Relaxed point defects in Cd2GeSiP4 (I-4)

Each is one defect in a periodic cell, named by the atoms that it adds and removes. Nearby atoms may have rearranged, and its site needn't be the most stable one. Unless it was free, the lattice is the bulk crystal's, which may come from another functional.

One interstitial Cr atom (Cd12CrGe6P24Si6, charge +4, atomic moments summing to 2 μB), loosely relaxed in r2SCAN:
49
Lattice="2.8638 -8.5915 -5.3251 2.8638 8.5915 -5.3251 8.5915 -2.8638 5.3251" pbc="T T T"
Cd 5.728 -2.899 -8.008
Si 8.511 -0.012 -7.97
Cd 5.739 2.819 -7.963
P 4.267 -4.52 -6.661
P 7.165 -1.233 -6.698
P 4.261 1.213 -6.658
Ge 5.742 -5.751 -5.351
Cd 2.894 -2.887 -5.27
Cd 8.565 -2.843 -5.329
Ge 5.738 -0.002 -5.338
Cd 2.896 2.886 -5.304
Cd 2.907 8.418 -5.21
Ge 11.453 -0.014 -5.09
P 4.515 -7.199 -3.99
P 6.932 -4.273 -4.005
P 4.548 -1.462 -3.975
P 6.984 1.447 -3.999
P 4.583 4.299 -3.974
P 12.599 -4.293 -3.896
P 10.2 -1.516 -3.891
Cr 8.678 -8.596 -2.811
Si 5.752 -2.871 -2.725
Cd 2.868 -0.015 -2.727
Si 5.756 2.843 -2.738
Cd 8.536 -5.569 -2.584
Si 11.444 -2.864 -2.598
Cd 8.589 0.02 -2.624
Si 11.475 2.856 -2.579
Cd 8.633 5.573 -2.603
P 4.304 1.689 -1.468
P 7.179 -7.478 -1.352
P 4.398 -4.097 -1.42
P 7.158 -1.728 -1.401
P 1.465 -1.646 -1.353
P 7.045 4.062 -1.359
P 10.022 -9.779 -1.284
P 10.097 -4.089 -1.29
P 10.042 1.66 -1.307
Cd 5.698 -0.019 -0.35
Ge 2.928 -2.939 -0.068
Ge 8.607 -2.87 0.018
Ge 8.576 2.942 -0.043
Cd 5.752 -5.649 0.064
P 9.812 -1.392 1.348
P 7.448 -4.348 1.402
P 4.141 -1.315 1.411
P 7.341 1.307 1.405
P 9.823 -7.103 1.453
Si 8.676 -0.051 2.706

One interstitial Cr atom (Cd12CrGe6P24Si6, charge +2, atomic moments summing to 3.2 μB), loosely relaxed in r2SCAN:
49
Lattice="2.8638 -8.5915 -5.3251 2.8638 8.5915 -5.3251 8.5915 -2.8638 5.3251" pbc="T T T"
Cd 5.863 -2.861 -8.054
Cd 5.771 2.84 -7.948
P 4.276 -4.56 -6.75
P 7.227 -1.214 -6.701
P 4.289 1.169 -6.699
Cd 8.628 -2.877 -5.359
Ge 5.766 -5.727 -5.272
Ge 5.759 -0.022 -5.342
Cd 2.885 2.822 -5.349
Cd 8.613 2.815 -5.317
Cd 2.91 -2.895 -5.031
P 12.655 -4.263 -4.038
P 6.966 -4.227 -3.971
P 10.256 -1.47 -4.004
P 6.949 1.434 -3.967
P 4.552 4.208 -4.014
P 4.552 -7.199 -3.937
P 4.597 -1.459 -3.909
Si 5.76 -8.618 -2.674
Cd 8.519 -5.774 -2.691
Si 11.475 -2.817 -2.708
Cd 8.6 -0.032 -2.694
Si 5.737 2.829 -2.7
Si 11.485 2.825 -2.664
Si 5.774 -2.883 -2.62
Cd 2.897 -0.032 -2.619
Cr 11.49 -5.738 -2.494
P 10.09 -9.846 -1.372
P 7.146 -7.427 -1.363
P 4.382 -4.095 -1.353
P 10.102 -4.076 -1.415
P 1.435 -1.719 -1.366
P 10.096 1.601 -1.406
P 4.338 1.675 -1.364
P 7.123 4.048 -1.417
P 7.195 -1.692 -1.341
Cd 5.683 -0.054 -0.051
Cd 0.129 0.006 -0.051
Ge 8.611 2.83 -0.148
Ge 8.625 -8.622 -0.029
Ge 2.909 -2.904 -0.009
Ge 8.602 -2.913 0.059
P 7.443 1.349 1.317
P 9.805 -7.195 1.398
P 7.407 -4.393 1.37
P 9.87 -1.461 1.358
P 4.089 -1.43 1.369
Cd 5.758 -2.887 2.637
Si 8.627 -0.111 2.63

One interstitial Cr atom (Cd12CrGe6P24Si6, atomic moments summing to 3.2 μB), loosely relaxed in r2SCAN:
49
Lattice="2.8638 -8.5915 -5.3251 2.8638 8.5915 -5.3251 8.5915 -2.8638 5.3251" pbc="T T T"
Cd 5.766 -0.053 -10.566
Si 8.587 -0.001 -7.979
Cd 5.706 2.873 -7.958
Cd 5.736 -2.895 -7.935
P 4.243 -4.55 -6.655
P 7.165 -1.171 -6.693
P 4.211 1.22 -6.677
Cd 8.578 -2.807 -5.38
Ge 5.705 -5.744 -5.304
Cd 2.864 -2.888 -5.281
Ge 5.692 0.019 -5.346
Ge 11.44 -0.028 -5.274
Cd 8.574 2.863 -5.312
P 4.362 4.286 -4.124
P 6.991 -4.312 -3.954
P 4.564 -1.499 -3.966
P 6.858 1.508 -3.995
P 4.519 -7.188 -3.916
P 12.705 -4.256 -3.866
P 10.208 -1.475 -3.929
Si 5.623 2.987 -2.835
Si 5.777 -2.885 -2.662
Si 11.448 -2.865 -2.657
Cd 2.91 -0.039 -2.672
Cd 8.538 0.069 -2.682
Si 11.424 2.874 -2.653
Cd 8.639 -5.799 -2.523
P 7.001 4.249 -1.687
P 4.342 -4.058 -1.372
P 7.171 -1.675 -1.377
P 1.388 -1.641 -1.383
P 4.36 1.719 -1.386
P 9.975 1.732 -1.375
P 7.112 -7.424 -1.316
P 10.089 -4.073 -1.333
P 10.076 -9.855 -1.238
Cd 11.305 -0.002 -0.082
Cr 6.173 2.796 -0.067
Ge 2.836 -2.854 -0.033
Ge 8.62 -2.873 0.014
Cd 5.763 -0.095 0.025
Ge 8.605 2.935 0.093
P 7.385 -4.331 1.345
P 4.032 -1.38 1.345
P 9.767 -7.121 1.396
P 9.806 -1.421 1.415
P 7.475 1.292 1.44
Cd 5.823 -2.75 2.59
Si 8.572 -0.09 2.754

One interstitial Cr atom (Cd12CrGe6P24Si6, charge -2, atomic moments summing to 2.1 μB), loosely relaxed in r2SCAN:
49
Lattice="2.8638 -8.5915 -5.3251 2.8638 8.5915 -5.3251 8.5915 -2.8638 5.3251" pbc="T T T"
Cd 5.769 -2.827 -8.052
P 4.338 -4.55 -6.782
P 7.203 -1.163 -6.72
P 4.299 1.195 -6.718
Ge 5.736 -5.747 -5.37
Cd 8.625 -2.817 -5.374
Ge 5.738 0 -5.342
Cd 2.887 8.369 -5.318
Ge 11.367 -0.034 -5.229
Cd 8.42 3.073 -5.224
P 4.503 -7.235 -4.069
P 12.584 -4.297 -3.958
P 6.944 -4.235 -4.04
P 4.516 -1.484 -4.007
P 4.531 4.262 -4.022
P 10.201 -1.488 -3.851
P 6.904 1.486 -3.943
Cd 2.883 -5.763 -2.755
Si 5.726 -2.879 -2.724
Si 11.474 -2.879 -2.657
Cd 2.847 0.017 -2.738
Si 5.689 2.896 -2.685
Si 5.717 -8.472 -2.646
Cd 8.485 -5.635 -2.574
Cd 8.595 0.072 -2.612
Cd 8.699 5.648 -2.54
Cr 8.496 -8.63 -2.287
P 4.304 -4.062 -1.49
P 1.417 -1.69 -1.488
P 10.108 1.753 -1.455
P 10.082 -4.073 -1.353
P 7.106 -1.66 -1.406
P 4.344 1.632 -1.385
P 7.094 4.055 -1.363
P 10.279 -9.867 -1.289
P 6.9 -7.21 -1.23
Cd 11.513 0.089 -0.156
Cd 11.491 -5.812 -0.079
Ge 2.923 -2.798 -0.033
Ge 8.601 -2.841 -0.043
Cd 5.717 -0.03 -0.013
Ge 8.495 2.723 0.037
P 9.879 -1.346 1.205
P 9.819 -7.14 1.307
P 7.397 -4.296 1.308
P 4.136 -1.295 1.576
P 7.23 1.229 1.646
Si 8.63 -5.722 2.542
Si 8.681 -0.128 2.643

One interstitial Cr atom (Cd12CrGe6P24Si6, charge -4, atomic moments summing to 2.2 μB), loosely relaxed in r2SCAN:
49
Lattice="2.8638 -8.5915 -5.3251 2.8638 8.5915 -5.3251 8.5915 -2.8638 5.3251" pbc="T T T"
Cd 5.764 -2.792 -8.105
P 4.373 -4.588 -6.86
P 7.244 -1.225 -6.699
P 4.313 1.168 -6.728
Cd 2.964 -2.965 -5.512
Ge 5.731 -5.751 -5.355
Ge 5.79 0.006 -5.353
Cd 8.686 -2.849 -5.319
Ge 11.34 -0.085 -5.138
P 4.506 4.247 -4.051
P 4.558 -7.307 -4.038
P 12.535 -4.317 -3.994
P 6.95 -4.212 -3.998
P 4.537 -1.469 -4.03
P 6.909 1.545 -3.95
P 10.173 -1.508 -3.717
P 9.878 -7.321 -3.546
Cd 2.927 -5.817 -2.775
Cd 2.854 0.053 -2.792
Si 5.759 -2.819 -2.734
Si 5.687 2.92 -2.672
Si 5.799 -8.556 -2.627
Si 11.467 -2.938 -2.646
Cd 8.615 0.181 -2.589
Cd 8.64 5.647 -2.575
Cd 8.251 -5.684 -2.398
Cr 8.315 -8.61 -2.209
P 4.343 -4.072 -1.539
P 1.476 -1.656 -1.48
P 10.185 1.882 -1.549
P 10.249 -9.855 -1.366
P 10.059 -4.115 -1.362
P 7.107 -1.586 -1.388
P 4.333 1.649 -1.409
P 7.128 4.011 -1.33
P 6.814 -7.303 -0.931
Cd 11.501 0.137 -0.291
Ge 2.922 -2.875 -0.08
Ge 8.65 -2.794 -0.072
Cd 5.67 0.012 0.014
Cd 11.426 5.539 -0.019
Ge 8.489 2.534 0.101
Cd 5.597 -5.383 0.161
P 9.939 -7.161 1.248
P 9.911 -1.275 1.161
P 7.509 -4.231 1.335
P 4.032 -1.388 1.42
Si 8.774 -5.731 2.462
Si 8.649 -0.081 2.568

One interstitial Cr atom (Cd12CrGe6P24Si6, charge -3, atomic moments summing to 2.5 μB), loosely relaxed in r2SCAN:
49
Lattice="2.8638 -8.5915 -5.3251 2.8638 8.5915 -5.3251 8.5915 -2.8638 5.3251" pbc="T T T"
Cd 5.756 -2.799 -8.073
P 4.356 -4.575 -6.829
P 7.222 -1.185 -6.703
P 4.315 1.199 -6.718
Ge 5.736 -5.762 -5.378
Cd 8.657 -2.838 -5.335
Ge 5.754 0.006 -5.339
Cd 2.906 8.35 -5.324
Cd 8.413 3.119 -5.216
Ge 11.303 -0.127 -5.141
P 4.535 -7.264 -4.055
P 12.564 -4.266 -3.969
P 6.928 -4.244 -4.03
P 4.512 -1.483 -4.023
P 4.512 4.266 -4.031
P 6.888 1.526 -3.935
P 10.112 -1.5 -3.697
Cd 2.892 -5.775 -2.789
Cd 2.832 0.058 -2.787
Si 5.714 -2.874 -2.727
Si 5.681 2.935 -2.671
Si 5.756 -8.498 -2.617
Si 11.471 -2.889 -2.634
Cd 8.441 -5.648 -2.512
Cd 8.573 0.173 -2.536
Cd 8.716 5.623 -2.527
Cr 8.486 -8.659 -2.188
P 4.286 -4.063 -1.506
P 1.446 -1.678 -1.531
P 10.169 1.858 -1.524
P 7.086 -1.64 -1.419
P 4.339 1.633 -1.405
P 10.324 -9.9 -1.299
P 10.083 -4.089 -1.343
P 7.118 4.044 -1.341
P 6.879 -7.235 -1.133
Cd 11.516 0.145 -0.246
Cd 11.517 -5.844 -0.137
Ge 8.604 -2.817 -0.073
Ge 2.913 -2.792 -0.041
Cd 5.687 -0.036 -0.018
Ge 8.528 2.64 0.063
P 9.879 -1.287 1.136
P 9.855 -7.165 1.24
P 7.433 -4.28 1.282
P 4.147 -1.304 1.562
P 7.119 1.196 1.696
Si 8.71 -5.723 2.449
Si 8.657 -0.134 2.613

One interstitial Cr atom (Cd12CrGe6P24Si6, charge -1, atomic moments summing to 2.7 μB), loosely relaxed in r2SCAN:
49
Lattice="2.8638 -8.5915 -5.3251 2.8638 8.5915 -5.3251 8.5915 -2.8638 5.3251" pbc="T T T"
Cd 5.765 -2.85 -8.004
P 4.29 -4.535 -6.76
P 7.209 -1.163 -6.723
P 4.295 1.184 -6.712
Ge 5.716 -5.732 -5.372
Cd 8.618 -2.821 -5.37
Cd 2.925 2.916 -5.438
Ge 5.73 -0.015 -5.339
Ge 11.399 -0.035 -5.253
Cd 2.895 8.42 -5.31
Cd 8.469 3.022 -5.217
P 4.458 -7.182 -4.055
P 6.943 -4.241 -4.043
P 4.516 -1.496 -3.995
P 4.53 4.262 -3.999
P 12.624 -4.279 -3.938
P 10.214 -1.489 -3.876
P 6.905 1.467 -3.948
Si 5.673 -8.454 -2.679
Cd 2.874 -5.722 -2.689
Si 5.734 -2.886 -2.717
Cd 2.855 -0.004 -2.724
Si 5.686 2.869 -2.692
Cd 8.523 -5.668 -2.646
Si 11.459 -2.877 -2.647
Cd 8.59 0.035 -2.631
Cd 8.662 5.682 -2.593
Cr 8.542 -8.617 -2.345
P 10.078 -4.104 -1.361
P 4.332 -4.046 -1.429
P 1.431 -1.689 -1.423
P 7.125 -1.688 -1.407
P 4.321 1.646 -1.391
P 10.048 1.714 -1.375
P 7.094 4.057 -1.388
P 10.285 -9.861 -1.333
P 6.913 -7.217 -1.295
Cd 5.725 -0.027 -0.085
Cd 11.445 -5.817 -0.008
Ge 8.606 -2.873 -0.04
Ge 2.925 -2.822 0.007
Ge 8.523 2.84 0.029
P 9.888 -1.385 1.214
P 9.765 -7.148 1.393
P 7.399 -4.302 1.351
P 7.345 1.27 1.449
P 4.104 -1.256 1.489
Si 8.588 -5.711 2.637
Si 8.694 -0.115 2.6

One interstitial Cr atom (Cd12CrGe6P24Si6, charge +1, atomic moments summing to 3.8 μB), loosely relaxed in r2SCAN:
49
Lattice="2.8638 -8.5915 -5.3251 2.8638 8.5915 -5.3251 8.5915 -2.8638 5.3251" pbc="T T T"
Cd 5.837 -2.873 -8.027
Cd 5.772 2.831 -7.96
P 4.263 -4.556 -6.694
P 7.231 -1.218 -6.696
P 4.295 1.17 -6.691
Ge 5.782 -5.724 -5.307
Cd 8.634 -2.876 -5.342
Ge 5.76 -0.027 -5.336
Cd 2.879 2.815 -5.337
Cd 8.622 2.817 -5.32
Cd 2.899 -2.895 -5.103
P 12.7 -4.219 -4.059
P 6.977 -4.244 -3.964
P 10.264 -1.481 -3.972
P 6.955 1.436 -3.966
P 4.546 4.211 -4.002
P 4.574 -7.194 -3.948
P 4.585 -1.466 -3.92
Si 5.761 -8.622 -2.675
Cd 8.543 -5.762 -2.661
Si 11.486 -2.854 -2.685
Cd 2.892 -0.019 -2.65
Cd 8.604 -0.028 -2.674
Si 5.743 2.831 -2.695
Si 11.482 2.824 -2.669
Cr 11.494 -5.729 -2.601
Si 5.769 -2.887 -2.645
P 10.088 -9.843 -1.369
P 7.151 -7.439 -1.358
P 4.382 -4.098 -1.36
P 10.113 -4.078 -1.357
P 1.443 -1.717 -1.382
P 7.164 -1.689 -1.351
P 10.095 1.613 -1.391
P 4.346 1.664 -1.375
P 7.124 4.047 -1.403
Cd 5.67 -0.062 -0.051
Cd 0.149 0.018 -0.061
Ge 8.612 2.835 -0.108
Ge 8.626 -8.635 -0.011
Ge 2.902 -2.908 -0.013
Ge 8.597 -2.903 0.025
P 7.4 1.32 1.297
P 9.806 -7.192 1.399
P 7.409 -4.381 1.368
P 4.083 -1.44 1.37
P 9.835 -1.444 1.363
Cd 5.758 -2.894 2.648
Si 8.615 -0.072 2.647

One interstitial Cr atom (Cd12CrGe6P24Si6, charge +3, atomic moments summing to 2.6 μB), loosely relaxed in r2SCAN:
49
Lattice="2.8638 -8.5915 -5.3251 2.8638 8.5915 -5.3251 8.5915 -2.8638 5.3251" pbc="T T T"
Cd 5.888 -2.854 -8.06
Cd 5.778 2.854 -7.946
P 4.202 -4.565 -6.743
P 7.228 -1.196 -6.715
P 4.3 1.185 -6.699
Cd 8.638 -2.864 -5.38
Ge 5.826 -5.72 -5.281
Ge 5.758 -0.018 -5.345
Cd 2.88 2.817 -5.348
Cd 8.604 2.808 -5.323
Cd 2.904 -2.896 -4.997
P 4.557 -7.166 -3.954
P 12.637 -4.291 -4.003
P 6.979 -4.191 -3.969
P 10.246 -1.459 -4.011
P 6.953 1.428 -3.975
P 4.549 4.194 -4.011
P 4.597 -1.453 -3.913
Si 5.768 -8.601 -2.688
Cd 8.509 -5.765 -2.688
Si 11.494 -2.778 -2.721
Cd 8.598 -0.027 -2.697
Si 5.749 2.822 -2.71
Si 11.481 2.82 -2.661
Si 5.76 -2.868 -2.609
Cd 2.889 -0.047 -2.615
Cr 11.492 -5.746 -2.482
P 10.078 -9.877 -1.355
P 7.148 -7.42 -1.366
P 10.179 -4.075 -1.4
P 1.429 -1.728 -1.36
P 10.097 1.591 -1.404
P 4.352 1.663 -1.383
P 7.123 4.044 -1.42
P 4.381 -4.093 -1.345
P 7.185 -1.673 -1.343
Ge 8.614 2.824 -0.165
Ge 8.624 -8.618 -0.031
Ge 2.905 -2.907 -0.005
Cd 5.668 -0.051 -0.039
Cd 0.151 0 -0.042
Ge 8.552 -2.913 0.052
P 9.869 -1.494 1.337
P 9.8 -7.202 1.404
P 7.398 -4.41 1.364
P 4.083 -1.432 1.372
P 7.456 1.364 1.353
Cd 5.75 -2.893 2.625
Si 8.608 -0.165 2.622
